Relaxed structures: CaAuSb

A uniaxial stress strained CaAuSb along [1-100]. Positive strain is tensile. The atoms and the rest of the lattice relaxed, so that the only stress is the imposed one.

CaAuSb (P63mc), relaxed in HSE06:
{"group": "P6_3mc", "cell": {"a": 4.658, "c": 8.03}, "sites": [["Au", "2b", "1/3", "2/3", 0.2101], ["Ca", "2a", 0, 0, 0.4963], ["Sb", "2b", "1/3", "2/3", 0.7668]]}

CaAuSb (P63mc), -2.4% uniaxial strain along [1-100], relaxed in r2SCAN (doubtful: two programs disagree under PBEsol):
{"group": "Cmc2_1", "cell": {"a": 4.704, "b": 7.862, "c": 8.107}, "sites": [["Au", "4a", 0, 0.3282, 0.7893], ["Ca", "4a", 0, 0.005, 0.503], ["Sb", "4a", 0, 0.3331, 0.2345]]}

CaAuSb (P63mc), -2.4% uniaxial strain along [1-100], relaxed in PBEsol (doubtful: two programs disagree under PBEsol):
{"group": "Cmc2_1", "cell": {"a": 4.701, "b": 7.861, "c": 7.661}, "sites": [["Au", "4a", 0, 0.3292, 0.8061], ["Ca", "4a", 0, 0.0064, 0.5008], ["Sb", "4a", 0, 0.3329, 0.2199]]}

CaAuSb (P63mc), -2.4% uniaxial strain along [1-100], relaxed in HSE06:
{"group": "Cmc2_1", "cell": {"a": 4.708, "b": 7.874, "c": 8.103}, "sites": [["Au", "4a", 0, 0.3288, 0.7885], ["Ca", "4a", 0, 0.0048, 0.5039], ["Sb", "4a", 0, 0.3327, 0.2344]]}

CaAuSb (P63mc), -1.2% uniaxial strain along [1-100], relaxed in r2SCAN:
{"group": "Cmc2_1", "cell": {"a": 4.677, "b": 7.958, "c": 8.078}, "sites": [["Au", "4a", 0, 0.3308, 0.7895], ["Ca", "4a", 0, 0.0026, 0.5029], ["Sb", "4a", 0, 0.3332, 0.2345]]}

CaAuSb (P63mc), -1.2% uniaxial strain along [1-100], relaxed in PBEsol:
{"group": "Cmc2_1", "cell": {"a": 4.676, "b": 7.958, "c": 7.629}, "sites": [["Au", "4a", 0, 0.3313, 0.8067], ["Ca", "4a", 0, 0.0032, 0.5005], ["Sb", "4a", 0, 0.3331, 0.2196]]}

CaAuSb (P63mc), -1.2% uniaxial strain along [1-100], relaxed in HSE06:
{"group": "Cmc2_1", "cell": {"a": 4.682, "b": 7.971, "c": 8.068}, "sites": [["Au", "4a", 0, 0.3312, 0.789], ["Ca", "4a", 0, 0.0024, 0.5038], ["Sb", "4a", 0, 0.333, 0.234]]}

CaAuSb (P63mc), +1.2% uniaxial strain along [1-100], relaxed in r2SCAN:
{"group": "Cmc2_1", "cell": {"a": 4.625, "b": 8.152, "c": 8.016}, "sites": [["Au", "4a", 0, 0.3357, 0.2909], ["Ca", "4a", 0, 0.0026, 0.5027], ["Sb", "4a", 0, 0.3335, 0.7332]]}

CaAuSb (P63mc), +1.2% uniaxial strain along [1-100], relaxed in PBEsol:
{"group": "Cmc2_1", "cell": {"a": 4.625, "b": 8.151, "c": 7.571}, "sites": [["Au", "4a", 0, 0.3352, 0.3085], ["Ca", "4a", 0, 0.0033, 0.5], ["Sb", "4a", 0, 0.3336, 0.7183]]}

CaAuSb (P63mc), +1.2% uniaxial strain along [1-100], relaxed in HSE06:
{"group": "Cmc2_1", "cell": {"a": 4.635, "b": 8.165, "c": 7.989}, "sites": [["Au", "4a", 0, 0.3353, 0.2912], ["Ca", "4a", 0, 0.0025, 0.5035], ["Sb", "4a", 0, 0.3337, 0.7321]]}

CaAuSb (P63mc), +2.4% uniaxial strain along [1-100], relaxed in r2SCAN (doubtful: two programs disagree under PBEsol):
{"group": "Cmc2_1", "cell": {"a": 4.6, "b": 8.248, "c": 7.976}, "sites": [["Au", "4a", 0, 0.3378, 0.2924], ["Ca", "4a", 0, 0.0054, 0.5025], ["Sb", "4a", 0, 0.3337, 0.7318]]}

CaAuSb (P63mc), +2.4% uniaxial strain along [1-100], relaxed in PBEsol (doubtful: two programs disagree under PBEsol):
{"group": "Cmc2_1", "cell": {"a": 4.6, "b": 8.247, "c": 7.545}, "sites": [["Au", "4a", 0, 0.337, 0.3095], ["Ca", "4a", 0, 0.0066, 0.4997], ["Sb", "4a", 0, 0.334, 0.7176]]}

CaAuSb (P63mc), +2.4% uniaxial strain along [1-100], relaxed in HSE06:
{"group": "Cmc2_1", "cell": {"a": 4.613, "b": 8.261, "c": 7.935}, "sites": [["Au", "4a", 0, 0.3371, 0.2933], ["Ca", "4a", 0, 0.0054, 0.5033], ["Sb", "4a", 0, 0.3342, 0.7301]]}

CaAuSb (P63mc), +2.4% uniaxial strain along [1-100], other dimensions held, relaxed in r2SCAN:
{"group": "Cmc2_1", "cell": {"a": 4.65, "b": 8.248, "c": 8.05}, "sites": [["Au", "4a", 0, 0.3366, 0.2895], ["Ca", "4a", 0, 0.0035, 0.5026], ["Sb", "4a", 0, 0.3336, 0.7346]]}

CaAuSb (P63mc), +2.4% uniaxial strain along [1-100], other dimensions held, relaxed in PBEsol:
{"group": "Cmc2_1", "cell": {"a": 4.65, "b": 8.247, "c": 7.6}, "sites": [["Au", "4a", 0, 0.3359, 0.3095], ["Ca", "4a", 0, 0.0045, 0.4992], ["Sb", "4a", 0, 0.3337, 0.7181]]}

CaAuSb (P63mc), +2.4% uniaxial strain along [1-100], other dimensions held, relaxed in HSE06:
{"group": "Cmc2_1", "cell": {"a": 4.658, "b": 8.261, "c": 8.03}, "sites": [["Au", "4a", 0, 0.3361, 0.2895], ["Ca", "4a", 0, 0.0035, 0.5036], ["Sb", "4a", 0, 0.3339, 0.7337]]}
